Relaxed structures: Pnma SrH2(100) on F-43m ZnS(110)

3 cells of SrH2(100) on 4 of ZnS(110), with [010] along [1-10]; the film is strained by −0.9% and −1.7% in the plane and +0.8% along its normal. The learned potential PET-MAD placed the film on the substrate, for up to three pairs of terminations. DFT then relaxed up to 6 Å on each side of the interface, with the rest of the substrate held and the rest of the film rigid, and the same atoms of each slab alone.

The interface (72 H, 40 S, 36 Sr and 40 Zn atoms), relaxed in r2SCAN+rVV10:
188
Lattice="3.7975 0 0 0 21.4819 0 0 0 50.4" pbc="T T F"
S 3.796 4.121 6.78
S 3.796 9.491 6.78
S 3.796 14.861 6.78
S 3.796 20.232 6.78
Zn 1.896 3.067 7.345
Zn 1.896 8.438 7.345
Zn 1.896 13.809 7.345
Zn 1.896 19.179 7.345
Zn 0.002 5.366 8.72
Zn 0.002 10.737 8.72
Zn 0.002 16.107 8.72
Zn 0.002 21.478 8.72
S 1.9 1.343 8.821
S 1.9 6.714 8.821
S 1.9 12.084 8.821
S 1.9 17.455 8.821
Zn 1.9 2.696 10.728
S 0.001 4.047 10.678
Zn 1.9 8.066 10.728
S 0.001 9.418 10.678
Zn 1.9 13.437 10.728
S 0.001 14.788 10.678
Zn 1.9 18.807 10.728
S 0.001 20.158 10.678
Zn 0 0 12.598
S 1.899 1.343 12.598
Zn 0 5.37 12.598
S 1.899 6.713 12.598
Zn 0 10.741 12.598
S 1.899 12.084 12.598
Zn 0 16.111 12.598
S 1.899 17.454 12.598
Zn 1.899 2.685 14.497
S 0 4.028 14.497
Zn 1.899 8.056 14.497
S 0 9.398 14.497
Zn 1.899 13.426 14.497
S 0 14.769 14.497
Zn 1.899 18.797 14.497
S 0 20.139 14.497
Zn 0 0 16.396
S 1.899 1.343 16.396
Zn 0 5.37 16.396
S 1.899 6.713 16.396
Zn 0 10.741 16.396
S 1.899 12.084 16.396
Zn 0 16.111 16.396
S 1.899 17.454 16.396
Zn 1.899 2.685 18.294
S 0 4.028 18.294
Zn 1.899 8.056 18.294
S 0 9.398 18.294
Zn 1.899 13.426 18.294
S 0 14.769 18.294
Zn 1.899 18.797 18.294
S 0 20.139 18.294
S 1.9 6.686 20.129
Zn 0 10.804 20.108
S 1.899 1.315 20.207
Zn 0.001 5.399 20.151
S 1.898 12.106 20.182
Zn 3.797 16.121 20.218
S 1.898 17.509 20.293
Zn 0 21.433 20.253
S 0 9.363 21.872
Zn 1.901 2.77 22.011
S 0.002 4.082 22.044
Zn 1.899 8.085 21.969
S 3.796 14.673 22.059
Zn 1.897 13.301 22.191
Zn 1.899 18.758 22.326
S 0 20.198 22.28
Zn 3.791 10.556 23.819
Zn 0.001 0.335 23.942
Zn 0.001 5.479 23.872
S 1.9 6.802 23.883
Zn 3.797 15.945 23.94
S 1.9 1.735 24.067
S 1.893 11.918 24.055
S 1.898 17.368 24.212
H 3.789 9.314 24.851
H 0 14.999 25.326
H 0.002 4.876 25.509
H 0.001 21.447 25.539
H 0.001 19.239 26.364
Sr 0.001 2.476 26.486
Sr 1.9 13.581 26.548
Sr 1.902 6.304 26.637
Sr 1.899 20.442 26.619
H 0.001 12.337 26.791
Sr 0 17.065 26.823
Sr 0.005 10.112 26.961
H 1.899 1.311 27.254
H 1.903 8.591 27.343
H 1.899 15.798 27.342
H 1.901 4.15 27.817
H 0.003 6.646 28.241
H 1.901 11.269 28.223
H 1.899 18.496 28.186
H 3.797 14.165 28.506
H 0 21.149 28.46
H 0 2.435 28.993
H 0 16.802 29.215
H 0.001 9.594 29.285
Sr 1.899 1.1 29.699
Sr 1.9 8.352 29.81
Sr 1.899 15.502 29.775
Sr 0.001 4.642 29.858
Sr 0 11.972 29.881
Sr 0 19.038 29.912
H 1.899 6.011 30.397
H 1.898 13.229 30.519
H 1.898 20.37 30.513
H 1.901 3.221 31.239
H 1.901 10.381 31.239
H 1.901 17.542 31.239
H 0.001 0.7 31.576
H 0.001 7.86 31.576
H 0.001 15.021 31.576
H 3.796 5.032 32.319
H 3.796 12.193 32.319
H 3.796 19.353 32.319
Sr 1.898 6.342 32.928
Sr 1.898 13.502 32.928
Sr 1.898 20.663 32.928
Sr 3.796 2.762 33.072
Sr 3.796 9.922 33.072
Sr 3.796 17.083 33.072
H 1.898 1.451 33.68
H 1.898 8.612 33.68
H 1.898 15.773 33.68
H 1.899 4.276 34.422
H 1.899 11.437 34.422
H 1.899 18.597 34.422
H 0.001 6.798 34.761
H 0.001 13.958 34.761
H 0.001 21.119 34.761
H 0.003 2.465 35.5
H 0.003 9.625 35.5
H 0.003 16.786 35.5
Sr 1.901 1.155 36.111
Sr 1.901 8.315 36.111
Sr 1.901 15.476 36.111
Sr 0.003 4.735 36.255
Sr 0.003 11.895 36.255
Sr 0.003 19.056 36.255
H 1.901 6.045 36.866
H 1.901 13.206 36.866
H 1.901 20.366 36.866
H 1.901 3.221 37.605
H 1.901 10.381 37.605
H 1.901 17.542 37.605
H 0.001 0.7 37.942
H 0.001 7.86 37.942
H 0.001 15.021 37.942
H 0 5.038 38.663
H 0 12.199 38.663
H 0 19.359 38.663
Sr 1.899 6.324 39.318
Sr 1.899 13.485 39.318
Sr 1.899 20.645 39.318
Sr 0.001 2.777 39.427
Sr 0.001 9.938 39.427
Sr 0.001 17.099 39.427
H 1.901 1.437 40.005
H 1.901 8.598 40.005
H 1.901 15.758 40.005
H 1.901 4.235 40.783
H 1.901 11.396 40.783
H 1.901 18.557 40.783
H 0.004 6.786 41.174
H 0.004 13.946 41.174
H 0.004 21.107 41.174
H 0.005 2.406 41.805
H 0.005 9.567 41.805
H 0.005 16.727 41.805
Sr 1.905 1.186 42.407
Sr 1.905 8.347 42.407
Sr 1.905 15.507 42.407
Sr 0.01 4.643 42.774
Sr 0.01 11.804 42.774
Sr 0.01 18.965 42.774
H 1.907 6.162 43.392
H 1.907 13.322 43.392
H 1.907 20.483 43.392
H 1.906 3.269 43.64
H 1.906 10.43 43.64
H 1.906 17.591 43.64

The strained slab of Pnma SrH2(100) alone (72 H and 36 Sr atoms), relaxed in r2SCAN+rVV10:
108
Lattice="3.7975 0 0 0 21.4819 0 0 0 32" pbc="T T F"
H 0.004 0.652 6.947
H 0.004 7.812 6.949
H 0.004 14.973 6.948
H 0.004 4.911 7.19
H 0.004 12.072 7.188
H 0.005 19.233 7.188
Sr 1.903 6.427 7.831
Sr 1.902 13.588 7.83
Sr 1.903 20.748 7.83
Sr 0.003 2.731 8.201
Sr 0.003 9.892 8.201
Sr 0.002 17.053 8.2
H 1.902 1.506 8.781
H 1.902 8.668 8.782
H 1.901 15.828 8.781
H 1.901 4.275 9.418
H 1.901 11.436 9.417
H 1.901 18.596 9.417
H 0.002 6.845 9.808
H 0.001 14.006 9.807
H 0.002 21.168 9.806
H 0.001 2.48 10.587
H 0.001 9.642 10.587
H 0.001 16.802 10.587
Sr 1.9 1.144 11.177
Sr 1.9 8.305 11.177
Sr 1.9 15.465 11.177
Sr 0.001 4.754 11.296
Sr 0 11.915 11.296
Sr 0.001 19.075 11.296
H 1.899 6.044 11.926
H 1.899 13.205 11.926
H 1.899 20.365 11.926
H 1.901 3.221 12.653
H 1.901 10.382 12.653
H 1.901 17.542 12.653
H 0.001 0.7 12.99
H 0.001 7.861 12.99
H 0.001 15.021 12.99
H 3.796 5.032 13.733
H 3.796 12.193 13.733
H 3.796 19.354 13.733
Sr 1.898 6.342 14.342
Sr 1.898 13.503 14.342
Sr 1.898 20.663 14.342
Sr 3.796 2.762 14.486
Sr 3.796 9.923 14.486
Sr 3.796 17.084 14.486
H 1.898 1.452 15.094
H 1.898 8.612 15.094
H 1.898 15.773 15.094
H 1.899 4.276 15.837
H 1.899 11.437 15.837
H 1.899 18.597 15.837
H 0.001 6.798 16.176
H 0.001 13.959 16.176
H 0.001 21.119 16.176
H 0.003 2.465 16.915
H 0.003 9.626 16.915
H 0.003 16.786 16.915
Sr 1.901 1.155 17.526
Sr 1.901 8.316 17.526
Sr 1.901 15.476 17.526
Sr 0.004 4.735 17.67
Sr 0.004 11.896 17.67
Sr 0.004 19.056 17.67
H 1.901 6.045 18.28
H 1.901 13.206 18.28
H 1.901 20.366 18.28
H 1.901 3.221 19.02
H 1.901 10.382 19.02
H 1.901 17.542 19.02
H 0.001 0.7 19.357
H 0.001 7.861 19.357
H 0.001 15.021 19.357
H 0 5.038 20.078
H 0 12.199 20.078
H 0 19.36 20.078
Sr 1.899 6.324 20.733
Sr 1.899 13.485 20.733
Sr 1.899 20.645 20.733
Sr 0.001 2.778 20.842
Sr 0.001 9.938 20.842
Sr 0.001 17.099 20.842
H 1.901 1.438 21.419
H 1.901 8.598 21.419
H 1.901 15.759 21.419
H 1.901 4.236 22.198
H 1.901 11.396 22.198
H 1.901 18.557 22.198
H 0.004 6.786 22.589
H 0.004 13.947 22.589
H 0.004 21.107 22.589
H 0.005 2.406 23.22
H 0.005 9.567 23.22
H 0.005 16.727 23.22
Sr 1.905 1.186 23.821
Sr 1.905 8.347 23.821
Sr 1.905 15.508 23.821
Sr 0.01 4.644 24.188
Sr 0.01 11.804 24.188
Sr 0.01 18.965 24.188
H 1.908 6.162 24.807
H 1.908 13.323 24.807
H 1.908 20.483 24.807
H 1.906 3.27 25.055
H 1.906 10.43 25.055
H 1.906 17.591 25.055
